Relaxed surfaces of Ta3W4B2 (Cmmm)

Miller indices refer to the conventional cell with roughly a = 3.2 Å, b = 24.7 Å, c = 3.2 Å. A slab's termination, or an adsorbate's site, needn't be the most stable one. Unless it was free, the lattice is the bulk crystal's, which may come from another functional.

A (010) slab (2 B, 3 Ta and 4 W atoms), relaxed in r2SCAN:
9
Lattice="3.1772 0 0 0 3.2282 0 0 0 26.1987" pbc="T T F"
B 0 0 7.674
Ta 1.589 1.614 8.133
W 0 0 9.981
W 1.589 1.614 11.44
Ta 0 0 13.099
W 1.589 1.614 14.759
W 0 0 16.217
Ta 1.589 1.614 18.066
B 0 0 18.525

A (111) slab (10 B, 15 Ta and 20 W atoms), relaxed in r2SCAN:
45
Lattice="4.5295 0 0 1.1143 12.3892 0 0 0 24.9524" pbc="T T F"
B 1.111 6.853 7.535
Ta 3.354 7.544 7.66
W 1.126 9.23 7.745
W 3.408 10.701 7.893
Ta 1.166 12.37 7.974
W 2.308 1.664 8.179
B 4.574 5.576 8.178
W 4.563 3.143 8.293
Ta 2.293 4.905 8.428
B 3.384 6.577 9.773
Ta 1.134 7.328 9.841
W 3.406 9.026 9.943
W 1.156 10.547 10.078
Ta 3.432 12.184 10.204
W 4.588 1.438 10.347
W 2.317 2.956 10.468
Ta 4.573 4.668 10.627
B 2.307 5.436 10.72
B 1.175 6.346 11.993
Ta 3.436 7.117 12.071
W 1.179 8.813 12.216
W 3.445 10.331 12.35
Ta 1.187 11.975 12.476
W 2.344 1.231 12.603
W 4.609 2.749 12.737
Ta 2.352 4.444 12.881
B 4.613 5.215 12.959
B 3.481 6.125 14.232
Ta 1.215 6.894 14.326
W 3.471 8.605 14.484
W 1.2 10.123 14.605
Ta 3.47 11.767 14.748
W 0.102 1.014 14.874
W 2.382 2.535 15.009
Ta 4.654 4.233 15.112
B 2.405 4.985 15.18
Ta 3.495 6.657 16.525
W 1.225 8.418 16.659
B 1.214 5.986 16.774
W 3.48 9.898 16.774
Ta 1.207 11.58 16.978
W 2.38 0.861 17.06
W 4.662 2.332 17.207
Ta 2.434 4.017 17.293
B 4.677 4.708 17.417

A (101) slab (20 B, 30 Ta and 40 W atoms), relaxed in r2SCAN:
90
Lattice="4.5295 0 0 0 24.6747 0 0 0 25.09" pbc="T T F"
Ta 0.041 0 7.534
B 4.525 5.512 7.535
B 4.525 19.162 7.535
W 2.287 1.659 7.576
W 0.009 3.135 7.558
Ta 2.239 4.817 7.599
Ta 2.239 19.857 7.599
W 0.009 21.54 7.558
W 2.287 23.015 7.576
B 3.456 6.727 8.293
B 3.456 17.948 8.293
Ta 3.477 12.337 8.518
Ta 1.178 7.385 8.584
W 3.449 9.153 8.581
W 1.204 10.636 8.594
W 1.204 14.038 8.594
W 3.449 15.522 8.581
Ta 1.178 17.29 8.584
Ta 2.303 0 9.779
W 0.037 1.632 9.781
W 2.289 3.153 9.763
Ta 0.02 4.852 9.792
B 2.271 5.609 9.782
B 2.271 19.066 9.782
Ta 0.02 19.823 9.792
W 2.289 21.521 9.763
W 0.037 23.042 9.781
Ta 1.22 12.337 10.748
B 1.194 6.664 10.822
Ta 3.459 7.436 10.792
W 1.207 9.155 10.767
W 3.481 10.68 10.764
W 3.481 13.994 10.764
W 1.207 15.52 10.767
Ta 3.459 17.239 10.792
B 1.194 18.011 10.822
W 0.06 3.172 12.046
Ta 2.32 4.873 12.031
B 0.06 5.647 12.017
B 0.06 19.028 12.017
Ta 2.32 19.802 12.031
W 0.06 21.503 12.046
Ta 0.059 0 12.052
W 2.324 1.649 12.062
W 2.324 23.026 12.062
W 3.5 9.165 13.044
W 1.235 10.689 13.028
Ta 3.501 12.337 13.038
W 1.235 13.986 13.028
W 3.5 15.509 13.044
B 3.5 6.69 13.073
Ta 1.239 7.464 13.059
Ta 1.239 17.21 13.059
B 3.5 17.984 13.073
Ta 2.339 0 14.342
W 0.079 1.657 14.326
W 2.352 3.182 14.323
Ta 0.1 4.902 14.298
B 2.365 5.674 14.268
B 2.365 19.001 14.268
Ta 0.1 19.773 14.298
W 2.352 21.492 14.323
W 0.079 23.018 14.326
B 1.289 6.728 15.308
Ta 3.54 7.486 15.298
W 1.271 9.184 15.327
W 3.522 10.705 15.309
Ta 1.257 12.337 15.311
W 3.522 13.97 15.309
W 1.271 15.491 15.327
Ta 3.54 17.189 15.298
B 1.289 17.946 15.308
W 2.355 1.701 16.496
W 0.11 3.185 16.509
Ta 2.382 4.953 16.506
Ta 2.382 19.722 16.506
W 0.11 21.49 16.509
W 2.355 22.974 16.496
Ta 0.083 0 16.572
B 0.103 5.611 16.797
B 0.103 19.064 16.797
Ta 1.32 7.52 17.491
W 3.55 9.202 17.532
W 1.273 10.678 17.514
W 1.273 13.997 17.514
W 3.55 15.472 17.532
Ta 1.32 17.155 17.491
B 3.564 6.825 17.555
Ta 3.519 12.337 17.556
B 3.564 17.85 17.555

A (081) slab (10 B, 15 Ta and 20 W atoms), relaxed in r2SCAN:
45
Lattice="3.1772 0 0 -1.5886 17.8593 0 0 0 24.5713" pbc="T T F"
B 0 13.13 7.524
Ta 0 10.663 7.73
W 1.589 8.313 7.834
Ta 1.589 3.868 7.857
W 0 6.173 7.865
B 1.589 12.441 7.922
W 0 17.28 7.935
W 0 1.545 8.01
Ta 1.589 14.852 8.001
B 0 15.49 9.644
W 1.589 10.708 9.943
Ta 0 13.071 9.875
W 0 8.473 9.993
W 1.589 1.678 10.149
Ta 1.589 6.171 10.097
W 0 3.88 10.158
Ta 1.589 17.177 10.215
B 1.589 14.76 10.373
B 0 17.822 11.925
Ta 0 15.403 12.072
W 0 10.835 12.175
W 1.589 13.049 12.178
Ta 1.589 8.523 12.286
W 1.588 3.996 12.394
W 0 6.211 12.396
Ta 0 1.643 12.5
B 1.589 17.082 12.646
B 1.588 2.285 14.199
W 0 13.165 14.413
W 1.589 15.367 14.423
Ta 0 17.727 14.357
Ta 1.589 10.875 14.474
W 1.589 6.337 14.628
W 0 8.572 14.578
Ta 0 3.975 14.696
B 0 1.555 14.928
Ta 1.589 2.194 16.57
B 1.589 4.605 16.649
W 0 15.501 16.561
W 1.589 17.625 16.637
W 1.589 8.732 16.738
W 0 10.872 16.706
Ta 1.588 13.178 16.715
Ta 0 6.382 16.841
B 0 3.915 17.047

A (170) slab (10 B, 15 Ta and 20 W atoms), relaxed in r2SCAN:
45
Lattice="3.2282 0 0 0 16.6093 0 0 0 26.2154" pbc="T T F"
B 0 2.438 7.691
Ta 1.614 0.851 8.161
W 0 15.07 8.215
Ta 0 10.669 8.382
W 1.614 12.983 8.37
W 1.614 8.383 8.539
Ta 1.614 3.8 8.639
W 0 6.277 8.669
B 0 2.179 9.406
B 0 0.339 9.836
W 0 12.996 10.507
Ta 1.614 15.32 10.484
W 1.614 10.815 10.653
W 1.614 6.243 10.801
Ta 0 8.544 10.762
Ta 1.614 1.689 11.039
W 0 4.039 10.963
B 0 0.052 11.687
B 0 14.827 12.186
Ta 1.614 13.197 12.835
W 0 10.866 12.866
W 1.614 8.673 13.045
Ta 0 6.382 13.108
W 1.614 4.09 13.171
W 0 1.897 13.349
Ta 1.614 16.175 13.38
B 0 14.545 14.029
B 0 12.711 14.529
Ta 1.614 11.074 15.176
W 0 8.724 15.252
W 1.614 6.52 15.415
Ta 0 4.219 15.453
W 1.614 1.948 15.562
Ta 1.614 14.053 15.731
W 0 16.377 15.708
B 0 12.424 16.379
B 0 10.584 16.81
W 0 6.486 17.546
Ta 1.614 8.963 17.577
W 1.614 4.38 17.677
Ta 0 2.094 17.833
W 1.614 16.389 17.846
W 0 14.302 18
Ta 1.614 11.912 18.055
B 0 10.325 18.525

A (131) slab (20 B, 30 Ta and 40 W atoms), relaxed in r2SCAN:
90
Lattice="4.5295 0 0 2.1564 25.5928 0 0 0 25.8161" pbc="T T F"
Ta 0.059 0.087 7.647
W 2.321 1.677 8.009
W 5.626 14.57 8.078
B 1.112 6.815 8.22
B 4.455 19.642 8.242
W 4.568 3.062 8.356
W 3.376 15.93 8.385
Ta 3.354 7.453 8.455
Ta 2.161 20.313 8.486
B 4.58 5.446 8.638
B 3.37 18.305 8.672
Ta 2.296 4.762 8.775
W 1.124 9.114 8.841
Ta 5.62 17.587 8.803
W 4.461 21.953 8.844
W 3.405 10.529 9.226
W 2.21 23.368 9.242
Ta 4.483 24.962 9.541
Ta 1.15 12.169 9.579
W 3.407 13.786 9.959
W 4.594 0.986 10.074
B 3.383 6.155 10.387
W 5.656 15.279 10.449
B 2.199 18.982 10.393
W 2.321 2.46 10.451
Ta 1.131 6.88 10.575
Ta 4.477 19.706 10.598
Ta 4.57 4.121 10.904
Ta 3.381 16.936 10.89
W 3.403 8.535 10.968
W 2.215 21.339 11.004
B 2.305 4.857 11.116
B 5.647 17.682 11.135
W 1.153 10.006 11.356
W 4.491 22.8 11.397
Ta 3.426 11.589 11.761
Ta 2.232 24.384 11.837
W 2.347 0.39 12.247
W 1.166 13.172 12.191
B 1.177 5.539 12.53
B 4.518 18.343 12.53
W 3.425 14.65 12.606
W 4.612 1.863 12.655
Ta 3.435 6.279 12.732
Ta 2.252 19.082 12.743
Ta 2.353 3.512 13.084
Ta 5.693 16.302 13.073
W 1.176 7.928 13.161
W 4.519 20.734 13.21
B 4.611 4.252 13.286
B 3.427 17.041 13.286
W 3.441 9.401 13.569
W 2.249 22.212 13.625
Ta 1.183 10.999 13.979
Ta 4.518 23.794 14.055
W 3.454 12.584 14.419
W 2.262 25.377 14.46
B 3.483 4.934 14.7
B 2.297 17.702 14.681
W 2.385 1.256 14.848
W 1.201 14.045 14.812
Ta 1.218 5.67 14.912
Ta 4.563 18.448 14.926
Ta 4.657 2.911 15.241
Ta 3.468 15.678 15.218
B 2.405 3.636 15.429
W 3.467 7.331 15.365
B 5.745 16.402 15.423
W 2.289 20.104 15.367
W 1.194 8.805 15.742
W 4.537 21.597 15.857
Ta 2.265 23.215 16.237
Ta 3.461 10.422 16.275
W 1.205 12.016 16.574
W 4.539 24.854 16.59
W 0.135 0.677 16.975
Ta 3.493 5.029 17.041
W 3.483 13.431 16.972
Ta 2.325 17.797 17.013
B 4.575 17.079 17.144
B 1.208 4.345 17.178
Ta 5.783 15.07 17.33
Ta 2.434 2.338 17.361
W 4.568 19.453 17.431
W 1.22 6.729 17.46
B 4.676 2.976 17.597
B 3.49 15.741 17.574
W 2.319 20.814 17.738
W 3.467 8.114 17.807
Ta 1.2 9.704 18.169

A (151) slab (10 B, 15 Ta and 20 W atoms), relaxed in r2SCAN:
45
Lattice="4.5295 0 0 1.0421 13.5742 0 0 0 25.7759" pbc="T T F"
W 1.081 10.863 7.706
W 3.35 12.148 8.237
B 3.31 7.466 8.612
Ta 0.045 0.075 8.835
Ta 4.435 5.406 8.864
Ta 1.027 8.197 8.886
B 2.193 6.183 9.073
W 3.326 9.756 9.448
W 2.295 1.562 9.501
W 4.546 2.88 10.114
W 1.086 11.164 10.161
B 1.098 6.558 10.559
Ta 2.262 4.446 10.733
Ta 3.36 12.655 10.836
Ta 3.36 7.263 10.923
B 4.521 5.153 11.125
W 0.056 0.567 11.505
W 1.09 8.805 11.552
W 2.315 1.94 12.122
W 3.367 10.183 12.182
B 3.404 5.592 12.601
Ta 4.583 3.506 12.857
Ta 1.133 6.291 12.919
Ta 1.114 11.685 12.888
B 2.312 4.205 13.175
W 3.391 13.188 13.594
W 3.401 7.857 13.654
W 0.096 0.992 14.224
W 1.131 9.23 14.271
B 1.195 4.643 14.651
Ta 2.356 2.533 14.853
Ta 3.398 10.715 14.94
Ta 3.454 5.35 15.043
B 4.618 3.239 15.217
W 1.143 12.207 15.614
W 1.17 6.917 15.662
W 2.39 0.041 16.328
W 3.421 8.235 16.275
B 3.523 3.614 16.703
Ta 0.16 1.599 16.889
Ta 1.281 4.39 16.912
Ta 1.142 9.721 16.941
B 2.406 2.33 17.164
W 3.408 11.222 17.539
W 1.148 12.508 18.07

A (061) slab (10 B, 15 Ta and 20 W atoms), relaxed in r2SCAN with the first 17 atoms held:
45
Lattice="3.1772 0 0 -1.5886 15.6845 0 0 0 27.4437" pbc="T T F"
W 0 2.493 11.368
Ta 1.589 4.835 11.581
B 1.589 7.254 11.734
B 0 6.437 12.376
Ta 0 8.856 12.529
W 1.589 11.198 12.742
W 0 13.386 13.077
Ta 0 0 13.325
W 1.589 2.299 13.572
W 0 4.486 13.907
Ta 1.589 6.828 14.121
B 1.589 9.247 14.274
B 0 8.43 14.915
Ta 0 10.85 15.068
W 1.589 13.192 15.282
W 0 15.379 15.617
Ta 0 1.993 15.864
Ta 0 4.978 7.539
W 1.589 7.17 7.74
W 0 9.346 8.108
Ta 1.589 11.71 8.266
W 0 14.004 8.595
W 0 0.446 8.871
Ta 1.589 2.835 9.047
B 1.589 5.248 9.205
B 0 4.424 9.819
Ta 0 6.842 10.009
W 1.589 9.195 10.205
W 0 11.396 10.528
Ta 1.589 13.684 10.802
W 1.588 0.3 11.03
W 1.588 4.275 16.119
W 0 6.467 16.432
Ta 1.588 8.818 16.672
B 1.589 11.227 16.845
B 0 10.435 17.471
Ta 0 12.897 17.599
W 1.588 15.246 17.824
W 1.589 1.67 18.063
Ta 0 3.976 18.392
W 1.588 6.278 18.566
W 0 8.385 18.891
Ta 1.589 10.787 19.214
B 1.589 13.073 19.337
B 0 12.395 19.794

A (150) slab (8 B, 12 Ta and 16 W atoms), relaxed in r2SCAN:
36
Lattice="3.2282 0 0 0 14.6731 0 0 0 25.6458" pbc="T T F"
Ta 1.614 8.38 7.623
W 0 6.168 7.943
W 1.614 4.051 8.46
B 0 9.788 8.529
Ta 0 1.747 8.807
B 0 8.178 9.299
W 1.614 14.16 9.32
W 0 12.072 9.719
Ta 1.614 6.699 10.165
Ta 1.614 9.754 10.193
W 0 4.388 10.526
W 1.614 2.238 11.023
B 0 8.211 11.136
Ta 0 0.004 11.482
B 0 6.477 11.906
W 1.614 12.43 11.893
W 0 10.307 12.457
Ta 1.614 4.951 12.782
Ta 1.614 8.002 12.863
W 0 2.646 13.188
B 0 6.477 13.74
W 1.614 0.523 13.753
Ta 0 12.949 14.164
B 0 4.742 14.509
W 1.614 10.715 14.622
W 0 8.565 15.119
Ta 1.614 3.199 15.453
Ta 1.614 6.255 15.481
W 0 0.881 15.926
B 0 4.775 16.347
W 1.614 13.466 16.326
Ta 0 11.206 16.839
B 0 3.165 17.116
W 1.614 8.902 17.186
W 0 6.785 17.703
Ta 1.614 4.573 18.023

A (110) slab (8 B, 12 Ta and 16 W atoms), relaxed in r2SCAN:
36
Lattice="3.2282 0 0 0 12.4392 0 0 0 27.0819" pbc="T T F"
W 1.614 1.963 7.624
Ta 1.614 5.113 8
B 0 6.74 8.23
W 0 9.263 8.588
Ta 0 0.08 8.697
W 0 3.171 9.213
B 0 5.6 9.62
Ta 1.614 7.416 9.76
W 1.614 10.608 10.086
W 1.614 1.43 10.606
Ta 1.614 4.639 11.051
B 0 6.424 11.276
W 0 8.902 11.586
Ta 0 12.034 11.945
W 0 2.715 12.364
B 0 5.206 12.714
Ta 1.614 7.003 12.915
W 1.614 10.21 13.311
W 1.614 1.012 13.771
Ta 1.614 4.219 14.167
B 0 6.016 14.368
W 0 8.507 14.718
Ta 0 11.627 15.137
W 0 2.32 15.496
B 0 4.798 15.806
Ta 1.614 6.583 16.031
W 1.614 9.792 16.476
W 1.614 0.614 16.996
Ta 1.614 3.805 17.322
B 0 5.622 17.462
W 0 8.051 17.869
Ta 0 11.142 18.385
W 0 1.959 18.494
B 0 4.482 18.852
Ta 1.614 6.109 19.082
W 1.614 9.259 19.458

A (130) slab (8 B, 12 Ta and 16 W atoms), relaxed in r2SCAN:
36
Lattice="3.2282 0 0 0 13.2258 0 0 0 26.0752" pbc="T T F"
W 0 10.493 7.651
W 1.614 2.151 7.872
B 0 6.548 7.894
Ta 1.614 8.131 8.354
Ta 0 0.069 8.494
Ta 1.614 5.204 8.826
W 1.614 11.166 9.474
B 0 6.843 9.609
W 0 2.961 9.691
W 0 9.133 10.433
B 0 5.27 10.63
W 1.614 0.968 10.669
Ta 1.614 6.957 11.299
Ta 0 12.106 11.573
Ta 1.614 3.988 11.827
W 1.614 9.977 12.437
B 0 5.657 12.49
W 0 1.814 12.67
W 0 7.977 13.405
B 0 4.134 13.585
W 1.614 13.04 13.638
Ta 1.614 5.803 14.249
Ta 0 10.911 14.503
Ta 1.614 2.834 14.776
B 0 4.521 15.446
W 1.614 8.824 15.406
W 0 0.659 15.643
W 0 6.83 16.384
B 0 2.948 16.466
W 1.614 11.851 16.601
Ta 1.614 4.587 17.249
Ta 0 9.723 17.581
Ta 1.614 1.66 17.721
B 0 3.244 18.181
W 1.614 7.64 18.203
W 0 12.524 18.425

A (041) slab (8 B, 12 Ta and 16 W atoms), relaxed in r2SCAN with the first 14 atoms held:
36
Lattice="3.1772 0 0 -1.5886 13.9247 0 0 0 26.1712" pbc="T T F"
Ta 1.589 12.428 10.973
B 0 5.005 11.214
W 1.589 0.718 11.635
Ta 0 7.356 11.805
W 0 2.808 12.364
W 1.589 9.62 12.442
Ta 1.589 5.072 13.001
W 0 11.71 13.17
B 1.589 7.422 13.592
Ta 0 0 13.833
B 0 6.502 14.074
W 1.589 2.215 14.496
Ta 0 8.853 14.665
W 0 4.305 15.224
W 0 8.877 7.691
B 1.588 4.338 8.074
Ta 1.588 10.964 8.161
B 0 3.575 8.419
Ta 0 5.807 8.905
W 0 13.159 8.861
W 0 1.258 9.485
W 1.589 8.147 9.569
Ta 1.589 3.513 10.173
W 0 10.25 10.351
B 1.588 5.913 10.707
W 1.589 11.104 15.305
Ta 1.589 6.59 15.844
W 0 13.244 16.021
B 1.589 8.933 16.462
Ta 0 1.528 16.788
B 0 8.023 16.926
W 1.589 3.815 17.28
Ta 0 10.365 17.49
W 1.588 12.713 17.939
W 0 5.879 18.026
Ta 1.589 7.999 18.612
